Relaxed surfaces of SrO5Sc39N35 (P4/m)

Miller indices refer to the conventional cell with roughly a = 7.1 Å, c = 18.0 Å. A slab's termination, or an adsorbate's site, needn't be the most stable one. Unless it was free, the lattice is the bulk crystal's, which may come from another functional.

A (001) slab with N20Sc24SrO5 beyond the crystal's formula (N55O10Sc63Sr2), relaxed in r2SCAN:
130
Lattice="7.1354 0 0 0 7.1354 0 0 0 42.5098" pbc="T T F"
Sc 0 0 7.774
N 4.989 0.714 7.774
Sc 2.827 1.382 7.831
N 0.714 2.146 7.774
Sc 5.754 2.827 7.831
O 3.568 3.568 7.809
Sc 1.382 4.309 7.831
N 6.421 4.989 7.774
Sc 4.309 5.754 7.831
N 2.146 6.421 7.774
O 0 0 9.837
Sc 4.941 0.744 10.014
N 2.844 1.44 9.963
Sc 0.744 2.194 10.014
N 5.695 2.844 9.963
Sc 3.568 3.568 10.006
N 1.44 4.291 9.963
Sc 6.391 4.941 10.014
N 4.291 5.695 9.963
Sc 2.194 6.391 10.014
N 4.854 0.767 12.244
N 0.767 2.282 12.244
N 6.368 4.854 12.244
N 2.282 6.368 12.244
Sr 0 0 12.273
Sc 2.837 1.402 12.276
Sc 5.733 2.837 12.276
O 3.568 3.568 12.253
Sc 1.402 4.298 12.276
Sc 4.298 5.733 12.276
Sc 4.941 0.745 14.543
N 2.847 1.445 14.525
Sc 0.745 2.195 14.543
N 5.691 2.847 14.525
Sc 3.568 3.568 14.531
N 1.445 4.288 14.525
Sc 6.391 4.941 14.543
N 4.288 5.691 14.525
Sc 2.195 6.391 14.543
O 0 0 14.663
O 3.568 3.568 16.75
Sc 0 0 16.821
N 4.987 0.715 16.76
Sc 2.832 1.39 16.789
N 0.715 2.148 16.76
Sc 5.745 2.832 16.789
Sc 1.39 4.304 16.789
N 6.42 4.987 16.76
Sc 4.304 5.745 16.789
N 2.148 6.42 16.76
N 0 0 19.009
Sc 4.993 0.72 19.028
N 2.857 1.44 18.998
Sc 0.72 2.142 19.028
N 5.695 2.857 18.998
N 1.44 4.279 18.998
Sc 6.416 4.993 19.028
N 4.279 5.695 18.998
Sc 2.142 6.416 19.028
Sc 3.568 3.568 19.063
Sc 0 0 21.255
N 4.992 0.711 21.255
Sc 2.851 1.419 21.255
N 0.711 2.144 21.255
Sc 5.717 2.851 21.255
N 3.568 3.568 21.255
Sc 1.419 4.284 21.255
N 6.424 4.992 21.255
Sc 4.284 5.717 21.255
N 2.144 6.424 21.255
Sc 3.568 3.568 23.447
N 0 0 23.501
Sc 4.993 0.72 23.481
N 2.857 1.44 23.512
Sc 0.72 2.142 23.481
N 5.695 2.857 23.512
N 1.44 4.279 23.512
Sc 6.416 4.993 23.481
N 4.279 5.695 23.512
Sc 2.142 6.416 23.481
Sc 0 0 25.689
Sc 2.832 1.39 25.721
Sc 5.745 2.832 25.721
Sc 1.39 4.304 25.721
Sc 4.304 5.745 25.721
N 4.987 0.715 25.75
N 0.715 2.148 25.75
O 3.568 3.568 25.76
N 6.42 4.987 25.75
N 2.148 6.42 25.75
O 0 0 27.847
Sc 4.941 0.745 27.967
N 2.847 1.445 27.984
Sc 0.745 2.195 27.967
N 5.691 2.847 27.984
Sc 3.568 3.568 27.978
N 1.445 4.288 27.984
Sc 6.391 4.941 27.967
N 4.288 5.691 27.984
Sc 2.195 6.391 27.967
Sr 0 0 30.236
Sc 2.837 1.402 30.234
Sc 5.733 2.837 30.234
Sc 1.402 4.298 30.234
Sc 4.298 5.733 30.234
N 4.854 0.767 30.266
N 0.767 2.282 30.266
O 3.568 3.568 30.257
N 6.368 4.854 30.266
N 2.282 6.368 30.266
Sc 4.941 0.744 32.496
N 2.844 1.44 32.547
Sc 0.744 2.194 32.496
N 5.695 2.844 32.547
Sc 3.568 3.568 32.504
N 1.44 4.291 32.547
Sc 6.391 4.941 32.496
N 4.291 5.695 32.547
Sc 2.194 6.391 32.496
O 0 0 32.673
Sc 0 0 34.736
N 4.989 0.714 34.736
Sc 2.827 1.382 34.679
N 0.714 2.146 34.736
Sc 5.754 2.827 34.679
O 3.568 3.568 34.7
Sc 1.382 4.309 34.679
N 6.421 4.989 34.736
Sc 4.309 5.754 34.679
N 2.146 6.421 34.736

A (001) slab with N3Sc9SrO5 beyond the crystal's formula (N108O20Sc126Sr4), relaxed in r2SCAN:
258
Lattice="7.1354 0 0 0 14.2709 0 0 0 42.5098" pbc="T T F"
Sc 0.096 7.069 7.75
Sc 0.004 0.012 7.783
N 4.99 0.717 7.776
Sc 2.826 1.379 7.844
N 0.712 2.144 7.776
Sc 5.757 2.801 7.842
O 3.563 3.582 7.804
Sc 1.367 4.266 7.843
N 6.405 4.999 7.759
Sc 4.263 5.606 7.821
N 2.142 6.429 7.754
Sc 2.733 8.58 7.813
N 0.713 9.278 7.756
Sc 5.797 10.098 7.805
O 3.572 10.694 7.791
Sc 1.415 11.481 7.844
N 6.426 12.123 7.771
Sc 4.302 12.917 7.841
N 2.15 13.561 7.778
O 0.001 0.001 9.844
O 7.119 7.137 9.811
N 4.288 5.694 9.947
N 2.846 8.578 9.945
N 5.696 9.982 9.942
Sc 4.94 0.745 10.026
N 2.842 1.438 9.975
Sc 0.741 2.193 10.028
N 5.693 2.842 9.971
Sc 3.56 3.555 10.031
N 1.436 4.289 9.966
Sc 6.384 4.942 10.012
Sc 2.206 6.393 10.01
Sc 0.726 9.337 10.013
Sc 3.575 10.703 10.002
N 1.442 11.433 9.967
Sc 6.398 12.093 10.03
N 4.294 12.837 9.969
Sc 2.198 13.533 10.028
Sc 4.932 7.881 10.071
N 6.365 4.856 12.246
N 2.281 6.371 12.241
N 4.854 7.906 12.22
N 0.765 9.417 12.243
N 6.368 11.991 12.247
Sr 0.001 0.002 12.281
N 4.854 0.768 12.254
Sc 2.836 1.403 12.282
N 0.766 2.283 12.253
Sc 5.733 2.838 12.279
O 3.566 3.569 12.261
Sc 1.398 4.302 12.275
Sc 4.295 5.723 12.276
Sr 0.002 7.135 12.266
Sc 2.827 8.542 12.274
Sc 5.734 9.98 12.277
O 3.568 10.703 12.253
Sc 1.407 11.434 12.274
Sc 4.299 12.868 12.279
N 2.281 13.503 12.254
Sc 4.94 0.745 14.544
N 2.846 1.445 14.532
Sc 0.744 2.197 14.544
N 5.69 2.849 14.53
Sc 3.566 3.569 14.531
N 1.444 4.29 14.528
Sc 6.39 4.943 14.541
N 4.288 5.693 14.525
Sc 2.194 6.393 14.539
Sc 4.941 7.879 14.542
N 2.848 8.58 14.523
Sc 0.743 9.331 14.539
N 5.69 9.982 14.524
Sc 3.568 10.703 14.53
N 1.445 11.423 14.528
Sc 6.392 12.076 14.543
N 4.289 12.826 14.53
Sc 2.195 13.526 14.544
O 0 0 14.667
O 7.134 7.137 14.659
Sc 0 0 16.823
N 4.987 0.715 16.762
Sc 2.831 1.391 16.79
N 0.714 2.149 16.762
Sc 5.745 2.833 16.79
O 3.567 3.569 16.752
Sc 1.39 4.305 16.789
N 6.42 4.989 16.76
Sc 4.303 5.746 16.788
N 2.147 6.422 16.759
Sc 0 7.136 16.82
N 4.987 7.851 16.757
Sc 2.831 8.526 16.787
N 0.715 9.283 16.759
Sc 5.746 9.967 16.788
O 3.567 10.703 16.75
Sc 1.39 11.438 16.789
N 6.42 12.123 16.761
Sc 4.304 12.881 16.79
N 2.148 13.556 16.762
N 0 0 19.01
Sc 4.993 0.72 19.029
N 2.856 1.441 18.999
Sc 0.72 2.143 19.029
N 5.695 2.858 18.998
N 1.44 4.279 18.998
Sc 6.415 4.995 19.028
N 4.278 5.696 18.998
Sc 2.142 6.416 19.028
N 0 7.136 19.009
Sc 4.993 7.855 19.027
N 2.857 8.576 18.997
Sc 0.72 9.277 19.028
N 5.695 9.992 18.998
N 1.44 11.414 18.998
Sc 6.415 12.128 19.028
N 4.279 12.83 18.998
Sc 2.142 13.551 19.029
Sc 3.568 3.569 19.063
Sc 3.568 10.702 19.062
Sc 0 0 21.255
N 4.992 0.711 21.255
Sc 2.851 1.419 21.255
N 0.711 2.144 21.255
Sc 5.717 2.852 21.255
N 3.568 3.568 21.255
Sc 1.419 4.285 21.255
N 6.424 4.992 21.255
Sc 4.284 5.717 21.255
N 2.144 6.425 21.255
Sc 0 7.135 21.255
N 4.992 7.846 21.255
Sc 2.851 8.553 21.255
N 0.711 9.279 21.255
Sc 5.717 9.986 21.254
N 3.568 10.703 21.255
Sc 1.418 11.419 21.255
N 6.425 12.127 21.255
Sc 4.284 12.852 21.255
N 2.144 13.56 21.255
Sc 3.568 3.569 23.447
Sc 3.568 10.702 23.447
N 0 0 23.5
Sc 4.994 0.72 23.481
N 2.857 1.441 23.512
Sc 0.72 2.143 23.481
N 5.695 2.857 23.512
N 1.441 4.279 23.512
Sc 6.416 4.994 23.482
N 4.279 5.695 23.513
Sc 2.142 6.416 23.483
N 0 7.135 23.501
Sc 4.993 7.854 23.482
N 2.857 8.575 23.512
Sc 0.72 9.276 23.482
N 5.695 9.991 23.512
N 1.441 11.413 23.512
Sc 6.416 12.128 23.481
N 4.279 12.83 23.511
Sc 2.142 13.551 23.481
Sc 0 0 25.687
N 4.988 0.715 25.748
Sc 2.832 1.39 25.72
N 0.715 2.148 25.749
Sc 5.746 2.832 25.721
Sc 1.39 4.304 25.722
Sc 4.304 5.745 25.723
Sc 0 7.135 25.69
Sc 2.833 8.525 25.722
N 0.715 9.282 25.75
Sc 5.746 9.965 25.721
Sc 1.39 11.438 25.72
N 6.421 12.122 25.748
Sc 4.304 12.88 25.72
N 2.148 13.556 25.748
O 3.568 3.568 25.76
N 6.421 4.988 25.75
N 2.148 6.42 25.753
N 4.988 7.849 25.751
O 3.568 10.702 25.758
O 0 0 27.843
O 0.002 7.134 27.851
Sc 4.94 0.745 27.966
N 2.847 1.445 27.98
Sc 0.744 2.195 27.967
N 5.691 2.848 27.982
Sc 3.567 3.568 27.98
N 1.445 4.289 27.985
Sc 6.392 4.94 27.971
N 4.287 5.69 27.987
Sc 2.195 6.392 27.967
Sc 4.941 7.878 27.971
N 2.848 8.578 27.985
Sc 0.745 9.328 27.969
N 5.691 9.98 27.982
Sc 3.569 10.701 27.979
N 1.445 11.422 27.98
Sc 6.391 12.073 27.966
N 4.289 12.826 27.978
Sc 2.195 13.526 27.965
Sc 2.837 1.403 30.231
Sc 5.728 2.837 30.235
Sc 1.401 4.291 30.233
Sc 4.308 5.729 30.236
Sr 7.134 7.136 30.243
Sc 2.84 8.547 30.234
Sc 5.737 9.969 30.235
O 3.569 10.702 30.248
Sc 1.403 11.433 30.231
Sc 4.299 12.868 30.228
Sr -0.001 14.269 30.229
N 4.854 0.767 30.256
N 0.767 2.279 30.263
O 3.568 3.568 30.257
N 6.37 4.854 30.267
N 2.281 6.365 30.29
N 4.854 7.899 30.269
N 0.77 9.414 30.264
N 6.37 11.988 30.257
N 2.282 13.503 30.256
Sc 2.203 6.389 32.439
Sc 4.937 0.738 32.482
N 2.841 1.434 32.541
Sc 0.738 2.178 32.479
N 5.694 2.838 32.543
Sc 3.56 3.568 32.508
Sc 6.409 4.934 32.497
Sc 4.929 7.878 32.5
Sc 0.751 9.329 32.498
N 5.699 9.981 32.544
Sc 3.575 10.716 32.479
N 1.442 11.429 32.539
Sc 6.395 12.078 32.482
N 4.294 12.833 32.535
Sc 2.196 13.526 32.484
N 1.44 4.289 32.568
N 4.29 5.692 32.564
N 2.847 8.576 32.562
O -0.001 -0.001 32.666
O 0.016 7.134 32.699
N 4.985 0.71 34.732
Sc 2.834 1.354 34.669
N 0.709 2.148 34.739
Sc 5.72 2.79 34.666
O 3.564 3.577 34.719
Sc 1.339 4.173 34.705
Sc 4.402 5.691 34.697
Sc 2.872 8.665 34.688
Sc 5.769 10.005 34.667
O 3.572 10.689 34.706
Sc 1.379 11.469 34.668
N 6.423 12.127 34.733
Sc 4.309 12.892 34.666
N 2.145 13.554 34.734
Sc 7.131 14.259 34.727
N 6.422 4.993 34.753
Sc 7.039 7.202 34.76
N 4.994 7.842 34.756
N 0.731 9.272 34.751
